Relaxed crystal structures

Ba2CuIrO6 (I4/m), relaxed in r2SCAN:
{"group": "I4/m", "cell": {"a": 5.53, "c": 8.709}, "sites": [["Ba", "4d", 0, 0.5, 0.25], ["Cu", "2a", 0, 0, 0], ["Ir", "2b", 0, 0, 0.5], ["O", "4e", 0, 0, 0.2785], ["O", "8h", 0.2308, 0.2727, 0]]}

Y3BiRu4O14 (R-3m), relaxed in r2SCAN:
{"group": "R-3m", "cell": {"a": 7.222, "c": 17.611}, "sites": [["Y", "9d", 0.5, 0, 0.5], ["Bi", "3a", 0, 0, 0], ["Ru", "3b", 0, 0, 0.5], ["Ru", "9e", 0.5, 0, 0], ["O", "6c", 0, 0, 0.129], ["O", "18h", 0.1377, 0.8623, 0.6956], ["O", "18h", 0.1402, 0.8598, 0.4453]]}

Bi5Ir2O12 (C2/m), relaxed in r2SCAN:
{"group": "C2/m", "cell": {"a": 12.684, "b": 6.152, "c": 7.361, "beta": 106.81}, "sites": [["Bi", "2a", 0, 0, 0], ["Bi", "4i", 0.3014, 0, 0.1448], ["Bi", "4i", 0.3042, 0, 0.6654], ["Ir", "4h", 0, 0.2476, 0.5], ["O", "4i", 0.0021, 0, 0.3296], ["O", "4i", 0.4966, 0, 0.675], ["O", "8j", 0.1533, 0.2458, 0.0842], ["O", "8j", 0.1617, 0.2646, 0.5853]]}

Bi5Pt2O12 (C2/m), relaxed in r2SCAN:
{"group": "C2/m", "cell": {"a": 12.793, "b": 6.125, "c": 7.389, "beta": 107.34}, "sites": [["Bi", "2a", 0, 0, 0], ["Bi", "4i", 0.2989, 0, 0.1458], ["Bi", "4i", 0.3045, 0, 0.6672], ["Pt", "4h", 0, 0.2481, 0.5], ["O", "4i", 0.0015, 0, 0.3251], ["O", "4i", 0.498, 0, 0.6771], ["O", "8j", 0.1518, 0.2451, 0.0856], ["O", "8j", 0.1629, 0.2627, 0.587]]}
